Relaxed surfaces of La2Si2O7 (P21/c)

Miller indices refer to the conventional cell with roughly a = 5.5 Å, b = 8.8 Å, c = 14.2 Å, beta = 112.2°. A slab's termination, or an adsorbate's site, needn't be the most stable one. Unless it was free, the lattice is the bulk crystal's, which may come from another functional.

A (111) slab (24 La, 84 O and 24 Si atoms), relaxed in r2SCAN with the first 58 atoms held:
132
Lattice="10.343 0 0 -4.6612 16.0656 0 0 0 28.6467" pbc="T T F"
O 7.392 9.64 11.928
La -1.662 14.775 12.05
Si 2.638 10.5 12.175
O 1.167 14.898 12.186
La 5.941 1.43 12.254
O 8.513 1.486 12.404
O 6.393 4.001 12.444
O -4.119 14.873 12.396
O 4.022 6.68 12.452
La 8.966 4.057 12.594
O -1.265 6.655 12.662
Si -2.735 11.052 12.673
La 1.564 6.778 12.798
O 2.854 11.913 12.92
La 5.251 8.883 13.087
O 2.594 9.255 13.229
O 6.224 11.27 13.542
O -1.424 11.014 13.625
O 0.553 4.632 13.714
O 6.641 7.134 13.654
O 3.359 0.199 13.949
Si 5.701 14.868 13.943
Si 8.603 1.182 14.022
Si 8.172 6.785 14.014
O -0.713 13.595 13.952
O 4.483 13.798 14.044
O 2.134 2.547 14.249
La 2.059 13.811 14.234
O 4.83 2.429 14.256
O 9.907 0.296 14.398
O 7.212 0.414 14.391
La 5.321 5.097 14.413
Si 3.438 1.66 14.625
O 2.897 5.11 14.602
Si -0.792 12.123 14.633
O 8.682 2.643 14.697
Si 1.68 4.041 14.704
O 8.094 5.313 14.695
O -3.516 14.277 14.933
O -1.539 7.894 15.021
O 0.74 11.774 14.993
O 1.156 7.638 15.105
O 4.786 9.653 15.418
La 2.129 10.025 15.56
O 4.527 6.995 15.727
La 5.816 12.131 15.849
Si -0.228 7.856 15.974
O -1.698 12.253 15.985
La -1.586 14.851 16.052
O 3.528 1.357 16.243
O 3.358 12.228 16.195
O 0.987 14.907 16.203
O 1.157 4.035 16.251
La 6.101 1.412 16.393
O 6.213 4.01 16.461
Si 4.742 8.408 16.472
La 9.042 4.133 16.597
O -0.012 9.269 16.719
O 0.445 15.172 7.998
O -0.142 12.471 8.103
La 5.441 1.244 8.585
O 3.294 1.614 8.568
O 1.015 4.301 8.677
O 1.206 8.896 8.689
Si 0.251 13.848 8.863
La 1.45 6.565 8.992
La -1.798 11.768 9.331
O 1.596 13.655 9.804
O -0.941 9.825 9.935
O 3.325 7.047 9.955
O -1.009 13.892 9.956
Si 2.765 1.459 10.079
O 6.325 2.869 10.148
Si 0.624 9.321 10.108
O 6.93 0.203 10.21
Si 0.974 3.789 10.199
O 1.6 0.342 10.326
O 5.042 5.161 10.439
O -0.297 2.842 10.644
O 7.73 5.23 10.589
La 9.71 0.511 10.704
O 2.294 2.908 10.652
Si 6.389 4.345 10.815
La -2.223 7.66 10.829
O 5.806 7.682 10.839
Si 2.142 14.766 10.846
O 4.066 0.891 10.931
Si 4.554 6.653 10.891
O 0.443 7.897 10.924
O 0.94 5.189 11.063
O 1.419 10.398 11.083
O 3.697 14.422 11.186
O 4.124 10.41 11.453
O -2.726 12.279 11.576
La 4.92 12.591 11.905
La 2.46 6.317 16.741
O -0.237 6.629 17.071
O 3.256 8.498 17.193
O 3.683 4.486 17.461
O 5.961 8.51 17.563
O -3.903 13.719 17.584
O 7.976 1.951 17.716
O 6.937 11.011 17.723
Si 5.238 4.142 17.8
La -0.739 11.248 17.817
O 1.574 11.226 17.807
Si 2.826 12.255 17.756
Si 0.991 14.563 17.832
La 2.331 2.332 17.943
O 1.995 0 18.003
O 5.086 16 17.995
O -0.349 13.678 18.058
O 2.338 13.747 18.208
O 0.098 2.501 18.321
O 5.112 2.639 18.437
Si -3.937 15.119 18.448
Si 6.756 9.588 18.539
O 1.056 16.039 18.499
Si 9.277 1.383 18.568
O 8.39 5.016 18.691
O -2.022 9.083 18.712
O 4.056 11.861 18.692
O 5.784 5.253 18.843
La -1.165 7.14 19.316
La 5.93 12.343 19.654
Si 7.129 5.06 19.784
O 6.174 10.012 19.957
O -3.977 14.607 19.969
O 8.748 1.229 20.078
La 6.6 1.599 20.062
O 7.522 6.437 20.544
O 6.935 3.736 20.648

A (11-2) slab (24 La, 84 O and 24 Si atoms), relaxed in r2SCAN with the first 62 atoms held:
132
Lattice="10.343 0 0 -2.9141 14.0005 0 0 0 30.293" pbc="T T F"
O 6.393 8.525 11.955
La -1.377 8.68 11.997
O 0.553 9.925 12.179
La 5.321 10.765 12.206
O -2.249 11.119 12.194
O 2.897 10.926 12.306
O -0.271 13.772 12.493
Si 2.884 5.169 12.698
La 2.386 13.441 12.714
La 2.178 2.116 13.22
Si 1.68 10.388 13.235
O 4.835 1.785 13.441
O 1.666 4.631 13.628
O 6.813 4.438 13.739
La -0.757 4.792 13.727
O 4.01 5.632 13.754
La 5.941 6.877 13.937
O 8.513 7.032 13.979
O 1.157 11.644 14.138
O 2.134 9.15 14.187
O 4.83 9.087 14.287
O 6.213 11.8 14.28
La -1.301 11.982 14.26
O -1.661 9.571 14.369
O 0.037 2.621 14.509
O 3.775 12.886 14.467
O 8.853 0.44 14.642
O 1.205 0.36 14.899
Si 5.307 12.977 14.96
Si 4.791 1.919 15.066
Si 3.438 8.941 15.127
Si -0.179 1.194 15.226
Si 8.603 8.172 15.166
Si 6.735 4.137 15.333
O 3.407 2.753 15.394
O 6.102 2.672 15.651
O 4.575 0.492 15.784
O 8.266 4.227 15.826
O 3.359 7.542 15.924
La 3 5.131 16.033
O 5.829 5.313 16.013
O 7.212 8.026 16.006
O -0.436 7.963 16.106
O 0.542 5.469 16.155
O 3.528 10.082 16.314
La 6.101 10.236 16.356
O -2.312 11.482 16.539
La 2.455 12.321 16.566
O 5.228 12.676 16.554
O 0.032 12.483 16.665
O -0.222 1.328 16.852
La 2.434 0.997 17.073
Si 0.019 6.725 17.057
La -0.687 3.673 17.579
Si -1.186 11.944 17.595
O 1.969 3.341 17.8
O -1.199 6.187 17.987
O 3.948 5.994 18.099
La 6.721 6.348 18.087
O 1.145 7.188 18.114
La 3.075 8.433 18.296
O 5.648 8.588 18.338
O 5.002 9.69 7.643
La 5.399 11.787 8.403
O 2.672 8.759 8.73
Si 4.221 9.088 8.925
O 4.524 13.78 9.061
O -0.445 3.144 9.271
La 1.892 3.246 9.731
O 1.075 5.495 9.667
La 8.998 5.473 9.697
O 5.075 7.868 9.671
O -1.026 10.339 10.011
La 1.461 10.268 10.028
O 4.192 10.414 9.953
O 6.793 11.349 10.047
O 7.702 7.277 10.069
O -1.502 12.966 10.267
O 2.753 1.263 10.366
O 0.556 8.022 10.407
Si 7.502 0.294 10.582
Si -2.033 11.448 10.595
O 1.17 12.816 10.558
Si 6.206 7.404 10.733
O 8.928 1.108 10.816
Si 9.439 2.612 10.758
Si -0.159 13.691 10.85
Si 1.066 6.601 10.884
O 6.319 1.336 11.055
O 8.331 3.729 11.263
O 5.901 5.967 11.452
O 0.488 2.811 11.603
O 4.547 13.06 11.638
O 3.335 3.917 11.721
O -0.285 6.088 11.741
O 2.41 6.443 11.781
La 5.872 3.454 11.853
La 6.169 13.659 18.44
O -0.711 10.671 18.512
O 1.983 11.026 18.552
O -1.637 13.197 18.572
O 4.124 0.302 18.69
O 7.494 4.053 18.655
O 6.14 11.146 18.841
O 3.71 13.384 19.03
O 8.636 1.776 19.238
Si 1.858 3.423 19.443
Si 0.632 10.512 19.409
Si 5.516 0.501 19.534
O 6.027 2.005 19.477
Si 5.835 9.709 19.56
Si 7.453 2.819 19.711
O 0.529 4.297 19.735
Si 3.731 5.665 19.698
O 1.859 1.85 19.927
O 1.142 9.092 19.886
O 3.2 4.147 20.026
O 5.249 5.765 20.246
O 4.34 9.837 20.224
O 7.85 6.699 20.34
La 0.237 6.845 20.265
O 2.724 6.775 20.282
O 6.967 9.245 20.622
O 0.623 11.618 20.626
La 3.044 11.641 20.596
La -0.193 13.868 20.562
O 2.143 13.97 21.022
O 7.517 3.334 21.232
Si 7.821 8.025 21.368
O -0.973 8.354 21.563
La 6.643 5.327 21.89
O 7.039 7.424 22.649

A (11-2) slab (40 La, 140 O and 40 Si atoms), relaxed in r2SCAN with the first 62 atoms held:
220
Lattice="10.343 0 0 -2.9141 14.0005 0 0 0 39.0116" pbc="T T F"
O 3.528 10.082 16.314
La 6.101 10.236 16.356
O -2.312 11.482 16.539
La 2.455 12.321 16.566
O 5.228 12.676 16.554
O 0.032 12.483 16.665
O -0.222 1.328 16.852
La 2.434 0.997 17.073
Si 0.019 6.725 17.057
La -0.687 3.673 17.579
Si -1.186 11.944 17.595
O 1.969 3.341 17.8
O -1.199 6.187 17.987
O 3.948 5.994 18.099
La 6.721 6.348 18.087
O 1.145 7.188 18.114
La 3.075 8.433 18.296
O 5.648 8.588 18.338
O -0.731 10.706 18.546
O -1.709 13.2 18.498
O 1.964 10.644 18.646
O 3.348 13.357 18.64
La 6.177 13.539 18.619
O 5.817 11.127 18.728
O 3.824 0.442 18.826
O 7.515 4.177 18.869
O 5.988 1.997 19.001
Si 5.356 0.533 19.319
O 8.683 1.916 19.258
Si 1.926 3.476 19.426
Si 5.738 9.729 19.525
Si 0.573 10.498 19.486
Si 7.299 2.75 19.586
Si 3.869 5.693 19.692
O 0.542 4.309 19.754
O 3.237 4.229 20.01
O 1.71 2.049 20.143
O 5.401 5.784 20.185
O 0.494 9.099 20.283
La 0.134 6.687 20.393
O 2.963 6.869 20.372
O 4.346 9.583 20.365
O 8.019 7.026 20.514
O 7.042 9.52 20.465
O 0.663 11.638 20.673
La 3.236 11.793 20.715
O 5.277 0.232 20.913
O 5.166 13.038 20.898
La -0.41 13.878 20.925
O 0.081 0.039 21.025
O 7.255 2.885 21.212
La -0.431 2.553 21.432
Si 7.497 8.282 21.417
La 6.79 5.229 21.938
Si 6.292 13.501 21.954
O -0.896 4.898 22.159
O 6.279 7.744 22.346
La 3.855 7.905 22.446
O 1.082 7.551 22.458
O -1.72 8.744 22.473
La 0.21 9.99 22.655
O 2.783 10.144 22.698
O 4.837 9.723 7.594
La 5.341 11.783 8.328
O 2.594 8.788 8.833
Si 4.16 9.077 8.915
O 4.513 13.781 9.034
O -0.524 3.122 9.333
O 5.075 7.822 9.515
La 1.805 3.31 9.745
O 0.907 5.569 9.677
La 8.716 5.386 9.825
O 7.791 7.484 9.907
O 6.837 11.321 9.871
O 4.225 10.377 9.982
O -0.96 10.384 10.072
La 1.486 10.297 10.216
O -1.53 12.993 10.303
O 2.685 1.288 10.471
Si 6.263 7.293 10.486
Si 7.51 0.266 10.563
Si -2.051 11.466 10.552
O 1.145 12.849 10.563
O 0.608 8.143 10.7
O 8.951 1.029 10.837
Si 9.406 2.557 10.818
O 6.227 5.662 10.756
Si 0.946 6.607 10.934
Si -0.189 13.708 10.893
O 6.33 1.277 11.094
O 8.28 3.606 11.377
O 3.233 3.909 11.603
O 4.544 12.977 11.567
O 0.449 2.811 11.65
O -0.42 6.107 11.765
O 2.317 6.421 11.795
La 5.833 3.465 11.875
O 6.273 8.167 11.89
La -1.426 8.707 11.914
La 5.343 10.796 12.12
O 7.945 11.117 12.125
O 2.775 10.874 12.355
Si 2.872 5.146 12.635
O 0.284 10.171 12.588
La 2.404 13.45 12.643
O -0.262 13.723 12.555
La 2.108 2.009 13.195
O 4.759 1.817 13.438
Si 1.621 10.455 13.424
O 4.19 5.47 13.495
O 6.887 4.485 13.719
O 1.756 4.618 13.683
La -0.716 4.769 13.806
La 5.899 6.965 13.995
O 8.471 7.003 14.003
O 4.823 9.139 14.242
La -1.272 11.899 14.209
O 2.098 9.138 14.257
O 6.188 11.799 14.281
O -1.884 9.554 14.424
O 1.265 11.718 14.374
O 3.753 12.931 14.483
O 8.842 0.449 14.64
O 0.03 2.624 14.556
O 1.193 0.352 14.879
Si 5.289 12.978 14.952
Si 4.755 1.931 15.072
Si 3.455 8.954 15.116
Si -0.187 1.174 15.236
Si 8.542 8.141 15.185
Si 6.725 4.167 15.317
O 3.373 2.763 15.391
O 6.096 2.694 15.573
O 4.565 0.536 15.83
O 3.479 7.503 15.831
O 8.234 4.261 15.863
La 3.02 5.097 16.027
O 5.766 5.301 15.979
O 0.54 5.477 16.135
O 7.162 7.94 16.052
O -0.471 7.959 16.106
O 8.685 0.749 22.877
O 6.782 12.267 22.906
O 3.459 0.925 23.032
La 6.205 1.129 22.985
O -0.851 12.286 22.96
O 0.99 1.965 23.149
O 4.66 5.69 23.182
O 2.831 12.723 23.18
O 3.129 3.532 23.439
O 5.852 3.463 23.62
Si 2.5 2.059 23.695
Si -0.931 5.051 23.776
Si -2.231 12.085 23.827
Si 4.469 4.295 23.94
Si 2.856 11.272 23.896
O 8.032 5.874 24.133
Si 1.022 7.248 24.06
O 0.382 5.777 24.372
O 9.195 3.602 24.456
O 2.558 7.296 24.528
O 5.046 8.508 24.638
O -2.148 10.672 24.588
O 0.122 8.427 24.73
La 7.583 8.327 24.803
O 1.488 11.088 24.77
O 4.213 11.088 24.754
O -2.161 13.223 25.008
La 0.411 13.261 25.016
La 9.941 1.456 25.206
O 7.469 1.608 25.329
O 2.338 1.74 25.292
O 5.035 0.756 25.517
O 4.466 4.408 25.573
Si 4.69 9.771 25.587
La 7.116 4.217 25.817
Si 6.353 1.08 26.377
La 3.907 6.776 26.369
O 6.027 10.055 26.424
O 6.573 6.503 26.457
O 3.536 9.352 26.656
O -1.634 9.109 26.886
La 0.968 9.43 26.892
La 3.391 2.761 27.136
La 7.737 11.52 27.098
O 0.038 12.059 27.122
O 9.645 0.118 27.247
O 3.994 13.805 27.216
O 5.992 2.317 27.409
O 8.776 3.415 27.361
O 1.767 7.249 27.445
O 0.945 2.62 27.635
O 2.895 4.949 27.917
Si 6.5 6.518 28.118
Si 5.365 13.619 28.078
Si -0.181 3.669 28.193
O 0.274 5.197 28.175
O 2.998 0.564 28.256
O 5.702 12.083 28.312
Si 1.715 5.96 28.449
O 5.165 7.377 28.449
O 6.539 4.937 28.541
Si 8.362 8.76 28.46
Si 0.048 12.933 28.525
O 7.841 7.233 28.708
La 4.825 9.929 28.796
O 7.271 9.842 28.94
O 2.086 9.849 29.029
O -0.526 8.905 29.141
O -1.48 12.742 29.105
La 0.509 0.84 29.187
O 8.318 0.657 29.335
La 7.42 2.915 29.267
O 1.236 12.404 29.496
O -0.594 3.104 29.679
O 1.798 6.445 29.978
Si 2.151 11.149 30.096
O 3.717 11.438 30.178
La 0.97 8.443 30.684
O 1.474 10.503 31.418

A (11-3) slab (24 La, 84 O and 24 Si atoms), relaxed in r2SCAN with the first 58 atoms held:
132
Lattice="10.343 0 0 4.5637 16.1561 0 0 0 29.0178" pbc="T T F"
O 4.01 6.223 12.069
O 1.666 5.225 12.217
La 9.586 5.408 12.269
O 2.643 0.24 12.435
O 6.813 5.07 12.376
La 2.178 2.694 12.503
Si 3.438 9.781 12.498
Si 8.603 9.051 12.743
La 9.863 16.137 12.738
O 4.835 2.434 12.805
O 5.228 13.761 12.864
La 12.798 13.423 12.971
O 10.375 13.606 13.023
O 8.031 12.608 13.171
O 3.528 11.199 13.333
La 6.101 11.359 13.332
O 10.38 3.528 13.608
O 3.359 8.649 13.642
O 7.212 9.137 13.591
O 9.907 9.103 13.704
Si 6.735 5.21 13.992
Si 9.157 13.338 14.063
O 8.853 1.464 14.324
Si 4.791 3.003 14.334
O 5.829 6.526 14.329
O 3.407 3.894 14.425
O 8.266 5.43 14.443
La 3 6.356 14.398
O 10.885 6.715 14.424
O 1.205 1.456 14.593
O 8.634 14.791 14.594
La 6.177 15.15 14.619
O 11.253 16.076 14.575
Si 10.164 2.347 14.684
O 6.102 3.886 14.693
O 13.691 14.98 14.689
Si 8.221 0.14 15.025
Si 10.362 8.168 14.954
O 9.612 12.403 15.314
O 4.575 1.822 15.41
O 12.307 12.369 15.427
O 5.817 12.857 15.375
La 3.075 10.147 15.686
O 5.648 10.307 15.685
O 11.488 8.898 15.846
O 9.144 7.9 15.995
La 6.721 8.083 16.047
O 10.121 2.915 16.213
O 3.948 7.745 16.154
La 9.656 5.369 16.28
Si 10.916 12.455 16.275
La 2.434 2.656 16.515
Si 5.738 11.725 16.52
O 8.142 0.28 16.641
O 1.969 5.109 16.582
La 9.933 16.098 16.748
O 2.946 0.124 16.801
O 5.166 15.283 16.949
O 11.671 5.026 8.189
O 11.056 7.744 8.294
O 9.896 2.418 8.572
La 1.722 2.885 8.779
La 13.119 13.451 8.945
Si 11.448 6.358 9.037
O 12.944 11.209 8.973
O 12.145 15.423 9.253
La 9.498 8.521 9.649
O 10.491 10.502 9.75
O 2.814 1.123 10.004
O 2.471 6.549 9.966
Si 9.419 2.545 10.109
O 10.204 6.32 10.148
Si 11.982 10.949 10.227
O 8.253 3.621 10.49
O 5.997 15.017 10.498
Si 7.633 0.175 10.584
O 3.414 4.074 10.591
O 8.984 1.075 10.671
O 6.339 1.191 10.742
O 3.994 13.355 10.736
O 10.826 3.012 10.845
La 5.964 3.393 10.893
O 11.688 12.449 10.863
O 8.637 14.921 10.851
Si 7.323 15.912 10.864
O 6.559 12.448 10.99
La 9.062 12.525 11.038
Si 2.867 5.524 11.156
Si 5.504 13.648 11.244
O 12.566 9.912 11.394
O 8.605 10.206 11.63
O 4.901 9.607 11.796
O 8.466 7.647 11.887
O 12.098 15.405 11.913
La 5.867 7.576 12.173
La 13.652 13.93 16.845
O 7.421 6.101 17.105
O 11.053 13.859 17.131
O 4.275 11.899 17.222
O 10.914 11.3 17.388
O 6.953 11.594 17.623
Si 3.672 7.858 17.774
Si 6.309 15.982 17.862
La 10.457 8.981 17.98
O 2.617 9.058 18.028
La 8.992 1.957 18.125
O 4.129 2.337 18.173
Si 1.853 5.594 18.154
O 10.882 6.585 18.167
O 7.831 9.057 18.155
O 8.617 4.158 18.276
O 5.972 4.275 18.347
O 5.182 8.151 18.281
O 1.199 1.276 18.427
Si 7.322 5.175 18.434
O 6.703 1.729 18.527
O 3.179 6.489 18.52
Si 7.537 10.557 18.791
Si 5.536 2.805 18.909
O 9.315 15.186 18.87
O 1.798 4.227 19.014
O 6.705 14.957 19.052
O 9.028 11.004 19.268
La 10.021 12.985 19.368
O 7.374 6.083 19.765
O 6.575 10.297 20.045
Si 8.072 15.148 19.981
La 6.401 8.055 20.073
La 2.891 2.465 20.239
O 5.06 2.932 20.446
O 8.463 13.762 20.724
O 3.284 0.324 20.829

A (001) slab (8 La, 28 O and 8 Si atoms), relaxed in r2SCAN:
44
Lattice="5.4439 0 0 0 8.7944 0 0 0 28.7257" pbc="T T F"
O 5.348 4.07 7.528
O 2.392 3.263 7.77
La 4.275 2.396 8.377
Si 1.266 4.255 8.364
O 1.697 5.759 8.68
O 0.846 3.5 9.845
O 4.418 6.961 9.941
O 0.329 0.963 9.956
La 1.283 7.466 9.989
O 2.874 1.704 10.331
Si 1.325 2.122 10.594
Si 4.148 6.695 11.495
O 4.098 5.125 11.918
O 2.782 7.467 11.962
La 4.226 0.954 12.249
O 0.967 2.148 12.173
O 5.415 7.441 12.241
O 3.666 2.918 13.333
Si 4.022 4.489 13.417
La 1.414 7.155 14.206
O 5.383 4.745 14.275
O 2.791 5.136 14.271
O 2.921 0.347 14.45
O 0.07 0.738 14.455
La 1.447 2.758 14.52
Si 4.283 0.092 15.309
O 4.639 7.316 15.393
O 2.89 3.044 16.485
La 4.079 5.352 16.477
O 1.893 6.545 16.553
O 4.207 0.728 16.808
O 0.079 3.07 16.764
Si 4.157 2.297 17.23
Si 1.535 6.519 18.132
O 5.43 6.101 18.395
La 1.578 3.069 18.737
O 3.887 2.563 18.784
O 2.532 5.361 18.77
O 2.015 7.897 18.881
O 1.163 1.362 20.046
La 4.03 6.793 20.349
Si 1.595 8.652 20.362
O 0.468 7.66 20.956
O 2.957 8.467 21.197

A (12-1) slab (32 La, 112 O and 32 Si atoms), relaxed in r2SCAN with the first 70 atoms held:
176
Lattice="13.1856 0 0 0.0765 13.9957 0 0 0 29.3065" pbc="T T F"
Si 0.417 1.257 12.097
O 12.02 1.534 12.217
O 1.101 2.755 12.192
O 5.899 9.676 12.225
Si 10.924 11.671 12.215
O 3.302 13.196 12.373
La 9.709 0.8 12.496
La 10.204 7.821 12.515
O 12.409 11.13 12.599
O 7.542 4.256 12.699
La 12.077 4.012 12.815
O 3.423 5.985 12.772
La 7.873 11.068 12.862
La 5.465 0.345 13.024
O 9.915 5.428 13.114
La 1.261 7.401 13.071
O 5.797 7.157 13.186
O 0.93 0.283 13.287
La 3.135 3.592 13.371
La 3.63 10.613 13.39
O 10.113 12.212 13.513
O 7.439 1.737 13.66
O 12.238 8.658 13.694
O 1.319 9.879 13.669
Si 2.491 13.738 13.671
Si 4.312 6.895 13.796
Si 12.921 10.156 13.789
Si 7.029 3.298 13.902
O 0.866 4.927 14.042
O 5.664 11.942 13.961
O 5.446 3.474 14.148
O 3.502 8.278 14.052
O 8.981 9.436 14.053
O 3.303 0.935 14.345
O 2.408 12.456 14.645
O 10.969 3.191 14.661
O 9.997 0.717 14.962
O 7.931 12.174 15.159
O 7.713 3.706 15.346
O 4.396 6.212 15.254
O 9.875 7.37 15.254
O 12.511 10.72 15.264
Si 6.348 12.35 15.404
Si 0.455 5.492 15.518
Si 9.065 8.753 15.51
Si 10.886 1.91 15.635
O 12.058 5.769 15.638
O 1.139 6.989 15.613
O 5.938 13.911 15.646
O 3.263 3.435 15.793
La 9.747 5.034 15.916
La 10.242 12.056 15.936
O 12.371 1.369 16.02
O 7.58 8.491 16.12
La 12.115 8.247 16.236
O 3.462 10.22 16.193
La 7.835 1.307 16.283
La 5.503 4.579 16.445
O 9.953 9.663 16.535
La 1.3 11.635 16.492
O 5.835 11.392 16.607
O 0.968 4.518 16.707
La 3.592 0.852 16.811
La 3.173 7.827 16.792
O 10.075 2.451 16.934
O 1.281 0.118 17.09
Si 2.453 3.977 17.092
O 7.478 5.972 17.081
O 12.276 12.893 17.115
Si 12.883 0.395 17.21
O 10.739 8.609 7.788
O 9.877 12.892 8.217
O 10.069 5.969 8.313
O 7.976 3.404 8.381
O 12.393 2.122 8.709
Si 10.883 7.324 8.726
O 7.644 9.1 8.707
O 4.574 11.851 8.651
Si 8.995 0.007 8.938
O 5.982 5.242 8.94
O 1.068 12.407 8.86
Si 6.59 3.795 8.96
O 3.56 8.62 9.034
O 12.422 6.889 9.108
La 9.656 10.211 9.072
Si 0.332 11.042 9.082
O 11.976 11.144 9.089
La 10.265 3.694 9.185
O 7.513 13.92 9.187
O 3.222 1.602 9.422
La 7.868 6.961 9.402
O 1.127 9.727 9.405
La 5.564 10.081 9.392
La 12.177 13.949 9.355
O 9.786 1.172 9.632
O 5.694 2.645 9.59
La 1.113 3.012 9.618
La 3.292 13.091 9.879
O 1.338 5.537 10.002
La 3.688 6.338 10.147
O 10.136 7.875 10.12
Si 2.574 9.296 10.113
Si 4.194 2.534 10.306
O 12.237 4.441 10.304
Si 12.977 5.926 10.282
O 7.416 11.502 10.305
O 3.485 3.99 10.402
Si 7.011 13.045 10.507
O 0.783 0.68 10.629
O 8.83 5.164 10.63
O 5.691 7.591 10.588
O 5.498 13.4 10.84
O 3.206 10.573 10.89
O 2.26 8.092 11.147
O 11.012 12.98 11.235
O 10.033 10.468 11.562
O 4.387 2.068 11.84
O 9.856 3.157 11.784
O 12.632 6.48 11.781
O 7.932 7.969 11.79
O 7.823 13.516 11.859
Si 6.339 8.123 11.993
Si 9.016 4.528 12.085
Si 4.361 11.12 17.221
Si 7.038 7.525 17.314
O 5.554 2.132 17.448
O 5.445 7.679 17.517
O 0.745 9.168 17.525
O 3.521 12.491 17.522
O 8.99 13.579 17.467
O 3.344 5.18 17.744
O 2.365 2.668 18.071
O 11.117 7.556 18.16
O 10.171 5.075 18.417
O 7.879 2.248 18.466
O 12.517 0.972 18.677
O 7.686 8.056 18.718
O 4.547 10.484 18.677
Si 6.366 2.603 18.8
O 9.892 11.658 18.905
O 5.961 4.146 19.001
Si 0.4 9.722 19.025
O 1.14 11.206 19.002
Si 9.182 13.113 19
Si 10.802 6.352 19.193
O 3.24 7.773 19.187
La 9.689 9.31 19.159
O 12.039 10.111 19.304
La 10.084 2.557 19.427
O 3.515 0.48 19.675
La 12.264 12.636 19.689
O 7.683 13.003 19.716
O 10.079 0.05 19.884
La 7.812 5.567 19.914
O 12.25 5.921 19.902
La 5.509 8.687 19.904
La 1.2 1.699 19.951
O 5.863 1.728 20.12
La 3.112 11.954 20.122
O 1.401 4.503 20.217
Si 13.045 4.606 20.224
La 3.721 5.437 20.234
O 0.955 8.759 20.199
O 9.817 7.027 20.273
Si 6.787 11.853 20.346
Si 4.305 1.645 20.368
O 12.309 3.24 20.447
O 7.394 10.405 20.367
O 5.733 6.548 20.599
Si 2.494 8.324 20.581
O 0.984 13.526 20.597
O 8.803 3.797 20.656
O 5.401 12.244 20.926
O 3.308 9.678 20.994
O 3.5 2.755 21.09
O 2.638 7.038 21.518
